Relaxed crystal structures

FeRh2S4 (Fd-3m), relaxed in r2SCAN+rVV10:
{"group": "Fd-3m", "origin": 2, "cell": {"a": 9.849}, "sites": [["Fe", "8a", 0.125, 0.125, 0.125], ["Rh", "16d", 0.5, 0.5, 0.5], ["S", "32e", 0.2598, 0.2598, 0.2598]]}

Li2FeO4 (Fd-3m), relaxed in r2SCAN+rVV10:
{"group": "Fd-3m", "origin": 2, "cell": {"a": 8.067}, "sites": [["Fe", "8a", 0.125, 0.125, 0.125], ["Li", "16d", 0.5, 0.5, 0.5], ["O", "32e", 0.2426, 0.2426, 0.2426]]}

Li2CuF4 (Fd-3m), relaxed in r2SCAN+rVV10:
{"group": "Fd-3m", "origin": 2, "cell": {"a": 8.232}, "sites": [["Cu", "8a", 0.125, 0.125, 0.125], ["Li", "16d", 0.5, 0.5, 0.5], ["F", "32e", 0.2585, 0.2585, 0.2585]]}

HgFe2O4 (Fd-3m), relaxed in r2SCAN+rVV10:
{"group": "Fd-3m", "origin": 2, "cell": {"a": 8.756}, "sites": [["Hg", "8a", 0.125, 0.125, 0.125], ["Fe", "16d", 0.5, 0.5, 0.5], ["O", "32e", 0.2696, 0.2696, 0.2696]]}

Ag4SCl2 (Fd-3m), relaxed in r2SCAN+rVV10:
{"group": "Fd-3m", "origin": 2, "cell": {"a": 10.899}, "sites": [["S", "8a", 0.125, 0.125, 0.125], ["Cl", "16d", 0.5, 0.5, 0.5], ["Ag", "32e", 0.2503, 0.2503, 0.2503]]}

Li2HgCl4 (Fd-3m), relaxed in r2SCAN+rVV10:
{"group": "Fd-3m", "origin": 2, "cell": {"a": 10.627}, "sites": [["Hg", "8a", 0.125, 0.125, 0.125], ["Li", "16d", 0.5, 0.5, 0.5], ["Cl", "32e", 0.2612, 0.2612, 0.2612]]}

Li2CuCl4 (Imma), relaxed in r2SCAN+rVV10:
{"group": "Imma", "cell": {"a": 6.993, "b": 7.213, "c": 10.481}, "sites": [["Li", "4a", 0, 0, 0], ["Li", "4c", 0.25, 0.25, 0.25], ["Cu", "4e", 0, 0.25, 0.6282], ["Cl", "8h", 0, 0.0021, 0.237], ["Cl", "8i", 0.2436, 0.25, 0.4922]]}

Li2HgBr4 (Fd-3m), relaxed in r2SCAN+rVV10:
{"group": "Fd-3m", "origin": 2, "cell": {"a": 11.28}, "sites": [["Hg", "8a", 0.125, 0.125, 0.125], ["Li", "16d", 0.5, 0.5, 0.5], ["Br", "32e", 0.2601, 0.2601, 0.2601]]}

Ag2HgCl4 (Fd-3m), relaxed in r2SCAN+rVV10:
{"group": "Fd-3m", "origin": 2, "cell": {"a": 11.141}, "sites": [["Hg", "8a", 0.125, 0.125, 0.125], ["Ag", "16d", 0.5, 0.5, 0.5], ["Cl", "32e", 0.2558, 0.2558, 0.2558]]}
